Relaxed structures: P42/mnm GeO2(100) on P-3m1 CaCd2P2(0001)

5 cells of GeO2(100) on 4 of CaCd2P2(0001), with [010] along [11-20]; the film is strained by +3.1% and −2.8% in the plane and −0.1% along its normal. The learned potential PET-MAD placed the film on the substrate, for up to three pairs of terminations. DFT then relaxed up to 6 Å on each side of the interface, with the rest of the substrate held and the rest of the film rigid, and the same atoms of each slab alone.

The interface (16 Ca, 32 Cd, 40 Ge, 80 O and 32 P atoms), relaxed in r2SCAN+rVV10:
200
Lattice="4.2774 0 0 0 14.8173 0 0 0 60.48" pbc="T T F"
Cd 2.136 1.237 7.524
Cd 4.275 4.941 7.524
Cd 2.136 8.646 7.524
Cd 4.275 12.35 7.524
P 4.274 2.471 8.063
P 2.135 6.176 8.063
P 4.274 9.88 8.063
P 2.135 13.584 8.063
Ca 0 0.002 9.847
Ca 2.139 3.706 9.847
Ca 0 7.411 9.847
Ca 2.139 11.115 9.847
P 2.139 1.235 11.505
P 0 4.939 11.505
P 2.139 8.644 11.505
P 0 12.348 11.505
Cd 0 2.47 12.342
Cd 2.139 6.174 12.342
Cd 0 9.878 12.342
Cd 2.139 13.582 12.342
Cd 2.139 1.235 14.273
Cd 0 4.939 14.273
Cd 2.139 8.643 14.273
Cd 0 12.348 14.273
P 0 2.47 15.133
P 2.139 6.174 15.133
P 0 9.878 15.133
P 2.139 13.582 15.133
Ca 0 0 16.813
Ca 2.139 3.704 16.813
Ca 0 7.409 16.813
Ca 2.139 11.113 16.813
P 2.139 1.235 18.493
P 0 4.939 18.493
P 2.139 8.643 18.493
P 0 12.348 18.493
Cd 0 2.47 19.353
Cd 2.139 6.174 19.353
Cd 0 9.878 19.353
Cd 2.139 13.582 19.353
Cd 2.139 1.235 21.284
Cd 0 4.939 21.284
Cd 2.139 8.643 21.284
Cd 0 12.348 21.284
P 0 2.47 22.143
P 2.139 6.174 22.143
P 0 9.878 22.143
P 2.139 13.582 22.143
Ca 0 0 23.824
Ca 2.139 3.704 23.824
Ca 0 7.409 23.824
Ca 2.139 11.113 23.824
P 2.139 1.235 25.504
P 0 4.939 25.504
P 2.139 8.643 25.504
P 0 12.348 25.504
Cd 0 2.47 26.363
Cd 2.139 6.174 26.363
Cd 0 9.878 26.363
Cd 2.139 13.582 26.363
Cd 2.139 1.235 28.295
Cd 0 4.939 28.295
Cd 2.139 8.643 28.295
Cd 0 12.348 28.295
P 4.277 2.468 29.121
P 2.138 6.173 29.126
P 4.277 9.877 29.123
P 2.137 13.578 29.113
Ca 4.264 14.799 30.835
Ca 2.141 3.708 30.856
Ca 4.265 7.412 30.863
Ca 2.142 11.123 30.853
P 2.065 1.207 32.468
P 2.057 8.661 32.523
P 0.077 12.373 32.521
P 0.065 4.934 32.551
Cd 4.196 2.424 33.232
Cd 2.213 6.185 33.294
Cd 4.183 9.916 33.253
Cd 2.222 13.59 33.337
O 3.304 1.805 35.524
O 3.277 10.569 35.505
O 3.151 4.722 35.638
O 3.217 7.616 35.581
O 3.161 13.631 35.561
Ge 3.779 0.287 36.533
Ge 3.778 12.103 36.489
Ge 3.758 3.259 36.576
Ge 3.755 6.174 36.572
Ge 3.765 9.109 36.552
O 0.536 1.763 37.33
O 0.546 4.709 37.322
O 0.545 7.657 37.321
O 0.539 10.608 37.298
O 0.544 13.608 37.261
O 2.6 0.277 37.916
O 2.593 9.145 37.935
O 2.602 12.105 37.892
O 2.599 3.224 37.966
O 2.609 6.188 37.98
Ge 1.699 10.636 38.745
Ge 1.708 13.595 38.725
Ge 1.697 1.738 38.767
Ge 1.702 4.707 38.775
Ge 1.7 7.671 38.769
O 0.841 0.249 39.575
O 0.841 3.227 39.589
O 0.831 6.187 39.585
O 0.84 9.151 39.579
O 0.843 12.124 39.561
O 2.983 1.737 40.117
O 2.985 4.703 40.122
O 2.987 7.668 40.117
O 2.987 10.633 40.104
O 2.987 13.595 40.099
Ge 3.836 0.257 40.952
Ge 3.836 3.221 40.952
Ge 3.836 6.184 40.952
Ge 3.836 9.148 40.952
Ge 3.836 12.111 40.952
O 0.397 1.743 41.806
O 0.397 4.707 41.806
O 0.397 7.67 41.806
O 0.397 10.633 41.806
O 0.397 13.597 41.806
O 2.535 0.262 42.299
O 2.535 3.225 42.299
O 2.535 6.189 42.299
O 2.535 9.152 42.299
O 2.535 12.116 42.299
Ge 1.697 1.738 43.151
Ge 1.697 4.702 43.151
Ge 1.697 7.665 43.151
Ge 1.697 10.629 43.151
Ge 1.697 13.592 43.151
O 0.859 0.254 44.004
O 0.859 3.218 44.004
O 0.859 6.181 44.004
O 0.859 9.145 44.004
O 0.859 12.108 44.004
O 2.997 1.737 44.498
O 2.997 4.7 44.498
O 2.997 7.663 44.498
O 2.997 10.627 44.498
O 2.997 13.59 44.498
Ge 3.836 0.257 45.349
Ge 3.836 3.221 45.349
Ge 3.836 6.184 45.349
Ge 3.836 9.148 45.349
Ge 3.836 12.111 45.349
O 0.397 1.743 46.203
O 0.397 4.707 46.203
O 0.397 7.67 46.203
O 0.397 10.633 46.203
O 0.397 13.597 46.203
O 2.535 0.262 46.696
O 2.535 3.225 46.696
O 2.535 6.189 46.696
O 2.535 9.152 46.696
O 2.535 12.116 46.696
Ge 1.697 1.738 47.548
Ge 1.697 4.702 47.548
Ge 1.697 7.665 47.548
Ge 1.697 10.629 47.548
Ge 1.697 13.592 47.548
O 0.848 0.258 48.386
O 0.848 3.222 48.386
O 0.848 6.185 48.386
O 0.848 9.149 48.386
O 0.848 12.112 48.386
O 2.986 1.74 48.912
O 2.986 4.704 48.912
O 2.986 7.667 48.912
O 2.986 10.631 48.912
O 2.986 13.594 48.912
Ge 3.838 0.257 49.746
Ge 3.838 3.221 49.746
Ge 3.838 6.184 49.746
Ge 3.838 9.148 49.746
Ge 3.838 12.111 49.746
O 0.467 1.739 50.549
O 0.467 4.703 50.549
O 0.467 7.666 50.549
O 0.467 10.63 50.549
O 0.467 13.593 50.549
O 2.683 0.259 51.183
O 2.683 3.222 51.183
O 2.683 6.186 51.183
O 2.683 9.149 51.183
O 2.683 12.113 51.183
Ge 1.61 1.735 51.962
Ge 1.61 4.698 51.962
Ge 1.61 7.662 51.962
Ge 1.61 10.625 51.962
Ge 1.61 13.589 51.962
O 1.089 0.253 52.916
O 1.089 3.216 52.916
O 1.089 6.18 52.916
O 1.089 9.143 52.916
O 1.089 12.107 52.916

The strained slab of P42/mnm GeO2(100) alone (40 Ge and 80 O atoms), relaxed in r2SCAN+rVV10:
120
Lattice="4.2774 0 0 0 14.8173 0 0 0 30.72" pbc="T T F"
O 3.216 1.74 6.695
O 3.217 4.703 6.695
O 3.218 7.668 6.694
O 3.216 10.631 6.695
O 3.217 13.595 6.694
Ge 3.737 0.259 7.649
Ge 3.737 3.222 7.649
Ge 3.737 6.186 7.649
Ge 3.737 9.149 7.649
Ge 3.737 12.113 7.649
O 0.533 1.746 8.428
O 0.532 4.709 8.428
O 0.533 7.673 8.428
O 0.532 10.636 8.428
O 0.533 13.6 8.428
O 2.595 0.263 9.062
O 2.595 3.226 9.062
O 2.595 6.19 9.062
O 2.594 9.154 9.062
O 2.594 12.117 9.062
Ge 1.686 1.744 9.866
Ge 1.686 4.708 9.866
Ge 1.687 7.671 9.865
Ge 1.686 10.635 9.866
Ge 1.686 13.598 9.866
O 0.834 0.264 10.698
O 0.835 3.228 10.7
O 0.834 6.192 10.699
O 0.834 9.154 10.698
O 0.835 12.118 10.699
O 2.973 1.745 11.224
O 2.972 4.708 11.225
O 2.973 7.673 11.225
O 2.973 10.635 11.224
O 2.972 13.599 11.226
Ge 3.822 0.262 12.062
Ge 3.822 3.226 12.062
Ge 3.822 6.189 12.062
Ge 3.822 9.152 12.062
Ge 3.822 12.116 12.062
O 0.383 1.748 12.915
O 0.383 4.711 12.915
O 0.383 7.675 12.915
O 0.383 10.638 12.915
O 0.383 13.602 12.915
O 2.522 0.267 13.408
O 2.522 3.23 13.408
O 2.522 6.194 13.408
O 2.522 9.157 13.408
O 2.522 12.121 13.408
Ge 1.684 1.743 14.26
Ge 1.684 4.707 14.26
Ge 1.684 7.67 14.26
Ge 1.684 10.634 14.26
Ge 1.684 13.597 14.26
O 0.845 0.259 15.113
O 0.845 3.223 15.113
O 0.845 6.186 15.113
O 0.845 9.15 15.113
O 0.845 12.113 15.113
O 2.983 1.741 15.607
O 2.983 4.705 15.607
O 2.983 7.668 15.607
O 2.983 10.632 15.607
O 2.983 13.595 15.607
Ge 3.822 0.262 16.459
Ge 3.822 3.226 16.459
Ge 3.822 6.189 16.459
Ge 3.822 9.152 16.459
Ge 3.822 12.116 16.459
O 0.383 1.748 17.312
O 0.383 4.711 17.312
O 0.383 7.675 17.312
O 0.383 10.638 17.312
O 0.383 13.602 17.312
O 2.522 0.267 17.805
O 2.522 3.23 17.805
O 2.522 6.194 17.805
O 2.522 9.157 17.805
O 2.522 12.121 17.805
Ge 1.684 1.743 18.658
Ge 1.684 4.707 18.658
Ge 1.684 7.67 18.658
Ge 1.684 10.634 18.658
Ge 1.684 13.597 18.658
O 0.835 0.263 19.496
O 0.835 3.227 19.496
O 0.835 6.19 19.496
O 0.835 9.153 19.496
O 0.835 12.117 19.496
O 2.973 1.745 20.021
O 2.973 4.709 20.021
O 2.973 7.672 20.021
O 2.973 10.636 20.021
O 2.973 13.599 20.021
Ge 3.824 0.262 20.855
Ge 3.824 3.226 20.855
Ge 3.824 6.189 20.855
Ge 3.824 9.153 20.855
Ge 3.824 12.116 20.855
O 0.453 1.744 21.659
O 0.453 4.708 21.659
O 0.453 7.671 21.659
O 0.453 10.635 21.659
O 0.453 13.598 21.659
O 2.669 0.264 22.293
O 2.669 3.227 22.293
O 2.669 6.191 22.293
O 2.669 9.154 22.293
O 2.669 12.117 22.293
Ge 1.596 1.74 23.072
Ge 1.596 4.703 23.072
Ge 1.596 7.667 23.072
Ge 1.596 10.63 23.072
Ge 1.596 13.594 23.072
O 1.075 0.258 24.026
O 1.075 3.221 24.026
O 1.075 6.185 24.026
O 1.075 9.148 24.026
O 1.075 12.112 24.026
